Relaxed surfaces of Ir2Si3S3 (R-3)

Miller indices refer to the conventional cell with roughly a = 11.5 Å, c = 14.2 Å. A slab's termination, or an adsorbate's site, needn't be the most stable one. Unless it was free, the lattice is the bulk crystal's, which may come from another functional.

A (0001) slab (24 Ir, 36 S and 36 Si atoms), relaxed in r2SCAN+rVV10:
96
Lattice="11.4771 0 0 -5.7385 9.9394 0 0 0 28.5764" pbc="T T F"
S 0.735 4.8 7.199
S 4.066 8.312 7.205
S -1.831 7.066 7.274
S 2.869 2.488 8.149
S 7.931 1.25 8.157
S 6.563 6.206 8.214
Ir 5.562 9.819 8.405
Ir 2.823 4.984 8.45
Ir -2.771 5.088 8.495
Ir 5.763 0.06 8.56
Si -0.612 4.283 8.687
Si 2.987 7.251 8.681
Si -1.693 8.476 8.763
Si 1.099 1.593 9.445
Si 7.777 3.144 9.393
Si 4.963 5.12 9.371
Si 4.478 1.705 9.453
Si 9.395 0.199 9.594
Si 6.581 8.109 9.562
Si 2.04 4.513 10.508
Ir 5.758 3.308 10.622
Si -2.814 5.947 10.562
Si 0.797 9.44 10.589
Ir 0.075 3.322 10.671
Ir -2.881 8.256 10.73
Ir 2.806 8.324 10.731
S 2.792 0.749 10.839
S 9.442 2.091 10.849
S 4.975 7.14 10.862
S 6.497 1.422 11.938
S 3.732 3.608 11.917
S 7.011 4.912 11.917
S -1.279 4.999 11.924
S 2.047 6.305 11.906
S -0.774 8.558 11.946
S 0.78 2.817 12.96
S -3.694 7.856 12.981
S 2.897 9.207 12.981
Ir 2.904 1.615 13.12
Ir 8.635 1.713 13.128
Ir 5.68 6.616 13.123
Ir 0 6.622 13.155
Si 3.743 5.374 13.347
Si 4.942 0.57 13.365
Si 8.527 4.006 13.357
Si -0.818 1.821 14.206
Si 4.58 8.319 14.204
Si -3.761 9.751 14.2
Si 0.818 4.805 14.37
Si -1.977 6.815 14.376
Si 1.158 8.247 14.372
Si 7.734 1.252 15.229
Si 2.95 2.621 15.219
Si 6.535 6.057 15.212
Ir 0 0.004 15.421
Ir 2.842 4.913 15.449
Ir 5.797 0.011 15.453
Ir 8.573 5.012 15.456
S -0.78 3.809 15.616
S 2.841 7.359 15.595
S -2.045 8.71 15.595
S 4.98 5.204 16.639
S 6.512 8.007 16.63
S 9.43 0.322 16.671
S 1.279 1.627 16.652
S 4.466 1.715 16.659
S 7.745 3.018 16.66
S 2.035 4.536 17.727
S -2.792 5.877 17.737
S 0.764 9.426 17.714
Ir 2.933 8.242 17.845
Ir -2.858 8.31 17.847
Ir -0.075 3.304 17.906
Si 2.814 0.679 18.014
Ir 5.719 3.318 17.955
Si 4.942 7.126 17.988
Si 9.437 2.113 18.069
Si 2.082 6.427 18.982
Si -0.843 8.456 19.014
Si 6.999 4.921 19.123
Si -1.099 5.033 19.132
Si 6.514 1.506 19.205
Si 3.7 3.482 19.184
Si -4.045 8.09 19.813
Si 0.612 2.343 19.889
Si 2.752 9.315 19.895
Ir 5.714 6.567 20.016
Ir 2.771 1.538 20.082
Ir 8.654 1.642 20.126
Ir 0.176 6.747 20.172
S 4.914 0.42 20.362
S 8.608 4.139 20.427
S 3.546 5.376 20.419
S -3.907 9.499 21.302
S -0.735 1.826 21.377
S 1.672 8.254 21.371

A (0001) slab (24 Ir, 36 S and 36 Si atoms), relaxed in r2SCAN+rVV10:
96
Lattice="11.4771 0 0 -5.7385 9.9394 0 0 0 28.3806" pbc="T T F"
Si 10.064 0.126 7.926
Si 0.815 1.161 7.926
Si 6.336 8.653 7.926
Si 1.904 4.38 8.033
Si -2.897 6.1 8.033
Si 0.993 9.398 8.033
S 2.921 0.821 8.2
S 9.305 2.119 8.2
S 4.989 6.999 8.2
Ir -0.01 3.225 8.515
Ir 5.739 3.313 8.496
Ir -2.941 8.336 8.515
Ir 2.951 8.318 8.515
S 6.494 1.423 9.435
S 3.724 3.604 9.435
S 6.998 4.912 9.435
S -1.321 5.027 9.458
S 2.045 6.282 9.458
S -0.724 8.57 9.458
Ir 2.915 1.617 10.645
Ir 8.619 1.716 10.645
S 0.811 2.873 10.56
Ir 5.682 6.607 10.645
S -3.656 7.801 10.56
S 2.845 9.205 10.56
Ir 0 6.626 10.71
Si 4.954 0.538 10.86
Si 8.535 4.021 10.86
Si 3.727 5.381 10.86
Si -0.832 1.816 11.733
Si 4.582 8.311 11.733
Si -3.75 9.752 11.733
Si 0.823 4.831 11.929
Si -1.966 6.811 11.929
Si 1.143 8.237 11.929
Si 7.721 1.272 12.741
Si 2.979 2.617 12.741
Si 6.515 6.051 12.741
Ir 0 0 12.939
Ir 5.793 0.023 12.981
Ir 2.862 4.911 12.981
Ir 8.561 5.006 12.981
S -0.785 3.792 13.147
S 2.847 7.364 13.147
S -2.063 8.723 13.147
S 9.442 0.305 14.195
S 1.282 1.609 14.195
S 4.457 1.704 14.185
S 7.773 3.008 14.185
S 4.986 5.228 14.185
S 6.491 8.025 14.195
S 2.063 4.529 15.234
S -2.847 5.889 15.234
S 0.785 9.461 15.234
Ir -0.055 3.29 15.4
Ir 5.739 3.313 15.441
Ir 2.917 8.247 15.4
Ir -2.862 8.342 15.4
Si 2.759 0.697 15.64
Si 9.494 2.042 15.64
Si 4.962 7.201 15.64
Si -1.143 5.016 16.452
Si 1.966 6.441 16.452
Si -0.823 8.422 16.452
Si 6.57 1.497 16.648
Si 3.75 3.501 16.648
Si 6.896 4.942 16.648
Si 0.785 2.776 17.52
Si -3.727 7.872 17.52
Si 2.942 9.231 17.52
Ir 8.596 1.598 17.736
Ir 2.824 1.696 17.736
Ir 0 6.626 17.671
Ir 5.795 6.646 17.736
S 4.927 0.44 17.82
S 8.632 4.047 17.82
S 3.656 5.452 17.82
S -0.755 1.89 18.946
S 0.724 4.683 18.923
S -2.045 6.971 18.923
S 1.321 8.225 18.923
S 4.479 8.341 18.946
S -3.724 9.648 18.946
Ir 0 0 19.884
Ir 5.749 0.088 19.865
Ir 2.941 4.917 19.865
Ir 8.526 4.935 19.865
S 7.91 1.194 20.181
S 2.818 2.492 20.181
S 6.488 6.253 20.181
Si -0.993 3.854 20.347
Si 2.897 7.152 20.347
Si -1.904 8.872 20.347
Si 4.923 2.152 20.455
Si 7.151 3.187 20.455
Si 5.141 4.6 20.455

A (10-11) slab (16 Ir, 24 S and 24 Si atoms), relaxed in r2SCAN+rVV10 with the first 25 atoms held:
64
Lattice="8.1502 0 0 -0.0693 8.1499 0 0 0 29.5247" pbc="T T F"
Si 7.956 7.114 11.402
Ir 5.944 6.253 12.1
Ir 1.958 2.154 12.179
Ir 5.995 2.216 12.162
Ir 1.83 6.267 12.192
Si 3.956 3.045 12.918
Si 2.665 0.147 13.045
S 3.871 5.306 13.044
S 5.096 0.12 13.082
Si 6.838 2.931 14.176
S 0.951 3.062 14.187
S 6.853 5.362 14.204
Si 0.966 5.494 14.215
Si 5.208 0.128 15.346
S 2.777 0.155 15.31
S 3.933 3.119 15.347
Si 3.848 5.379 15.473
Ir 5.974 2.158 16.199
Ir 1.809 6.208 16.229
Ir 5.846 6.271 16.212
Ir 1.86 2.172 16.292
Si 7.998 1.311 16.989
Si 1.08 4.203 17.114
S 7.935 7.198 17.12
S 6.8 4.206 17.167
S 2.891 0.074 7.123
S 3.997 3.098 7.292
Si 5.104 0.036 7.459
Si 3.937 5.209 7.721
Ir 5.986 2.044 8.145
Ir 1.988 2.068 8.162
Ir 1.965 6.181 8.216
Ir 5.911 6.213 8.201
Si 8.069 1.236 8.799
Si 1.169 4.128 8.918
S 6.932 4.127 8.929
S 8.025 7.134 8.993
S 5.065 1.278 10.083
Si 2.765 1.397 10.15
Si 5.047 7.021 10.132
S 2.77 7.099 10.158
S 0.991 4.213 11.219
Si 6.743 4.221 11.241
S 8.018 1.223 11.282
S 5.017 1.32 18.241
Si 5.01 7.044 18.248
Si 2.736 1.429 18.287
S 2.758 7.185 18.288
S 7.941 1.272 19.436
S 0.908 4.299 19.395
Si 6.642 4.326 19.387
Si 7.865 7.169 19.65
Ir 1.887 2.191 20.329
Ir 5.913 2.291 20.31
Ir 5.834 6.306 20.25
Ir 1.725 6.302 20.414
Si 3.869 3.202 20.709
Si 2.76 0.184 20.955
S 3.788 5.26 21.117
S 4.921 0.187 21.32
Si 7.037 3.419 21.914
S 0.894 3.06 22.45
S 6.752 5.437 22.482
Si 1.022 5.627 22.57

A (10-14) slab (32 Ir, 48 S and 48 Si atoms), relaxed in r2SCAN+rVV10:
128
Lattice="11.4771 0 0 0 14.0765 0 0 0 30.1807" pbc="T T F"
S 9.274 3.633 7.139
S 0.466 1.041 8.069
Si 7.857 4.616 8.334
Ir 11.38 3.519 8.465
S 3.674 2.442 8.615
Ir 5.776 3.633 8.556
S 8.623 1.062 9.107
Si 10.787 5.512 9.288
Si 2.017 3.865 9.49
Si 8.741 8.165 9.676
S 0.763 6.969 9.787
Si 0.969 0.236 9.934
Si 6.936 2.288 9.954
S 7.113 9.472 10.02
S 10.298 9.627 9.984
Si 10.303 2.326 10.055
Ir 2.901 5.894 10.127
Ir 8.686 5.933 10.081
Si 4.914 4.901 10.19
Ir 8.535 13.048 10.248
Ir 2.92 13.123 10.204
S 4.948 11.788 10.329
Si 3.763 1.151 10.417
S 3.627 8.293 10.454
S 8.665 3.699 11.005
Si 8.703 10.892 11.087
Si 6.483 13.155 11.187
S 6.502 6.105 11.265
S 2.054 2.493 11.42
Ir 5.741 1.244 11.674
Ir 11.415 1.224 11.749
Ir 0.087 8.33 11.74
Si 2.137 9.322 11.661
Ir 5.738 8.342 11.785
Si 9.446 0.051 12.006
S 9.435 7.144 12.083
S 4.994 3.472 12.231
Si 4.909 10.463 12.265
S 2.849 5.838 12.439
Si 2.82 12.855 12.436
S 7.758 1.389 12.993
Si 7.692 8.577 13.014
S 6.512 11.809 13.164
Si 6.523 4.758 13.261
Si 1.168 7.056 13.328
Ir 2.89 10.732 13.341
S 1.284 0.085 13.435
S 4.463 0.174 13.419
Ir 2.854 3.595 13.447
Ir 8.571 3.684 13.427
Si 4.578 7.22 13.447
Ir 8.655 10.619 13.409
Si 10.709 9.558 13.532
S 10.693 2.485 13.693
Si 9.478 5.738 13.866
S 9.43 12.911 13.891
S 2.902 8.469 14.343
Si 2.954 1.521 14.439
Si 0.826 3.861 14.491
S 0.755 10.832 14.611
S 7.802 7.2 14.825
Si 7.728 0.201 14.943
Ir 11.474 5.977 15.034
Ir 5.686 5.994 15.055
Ir 5.791 13.042 15.126
Ir 0.003 13.059 15.147
Si 3.749 4.759 15.238
S 3.675 11.837 15.355
S 10.722 8.204 15.569
Si 10.651 1.099 15.689
Si 8.523 3.439 15.742
S 8.575 10.567 15.838
S 2.047 6.125 16.29
Si 1.999 13.298 16.315
S 0.784 2.474 16.488
Si 0.768 9.478 16.648
Ir 8.623 1.364 16.734
S 10.193 4.875 16.745
Si 6.9 11.816 16.734
Ir 2.906 1.276 16.754
S 7.014 4.786 16.762
Ir 8.587 8.304 16.839
Ir 2.822 8.417 16.772
Si 4.954 0.201 16.92
Si 10.309 11.98 16.853
S 4.965 7.227 17.017
S 3.719 3.571 17.187
Si 3.785 10.459 17.167
Si 8.657 6.181 17.745
S 8.628 13.198 17.741
S 6.483 1.488 17.95
Si 6.568 8.573 17.916
S 2.042 11.892 18.098
Si 2.032 4.908 18.175
Ir 0.062 3.736 18.432
Ir 5.739 10.694 18.396
Ir 11.39 10.707 18.44
Ir 5.736 3.715 18.507
Si 9.34 9.714 18.52
S 9.423 2.466 18.761
S 4.975 12.931 18.915
Si 4.994 5.881 18.993
Si 2.774 8.144 19.093
S 2.812 1.26 19.176
S 7.851 10.743 19.727
Si 7.714 3.809 19.763
Ir 2.942 5.988 19.933
S 6.529 7.248 19.852
Si 6.564 0.059 19.991
Ir 8.557 5.913 19.977
Si 1.174 2.633 20.125
Ir 2.791 13.103 20.1
Ir 8.576 13.142 20.053
Si 4.541 2.672 20.227
Si 10.508 4.724 20.247
S 1.179 9.409 20.197
S 4.364 9.564 20.161
S 10.714 12.067 20.394
Si 2.736 10.871 20.505
Si 9.46 1.094 20.691
Si 0.69 13.524 20.893
S 2.854 3.898 21.073
Ir 5.701 1.326 21.624
S 7.803 2.517 21.566
Ir 0.097 1.441 21.715
Si 3.62 0.344 21.847
S 11.011 3.919 22.112
S 2.203 1.326 23.042
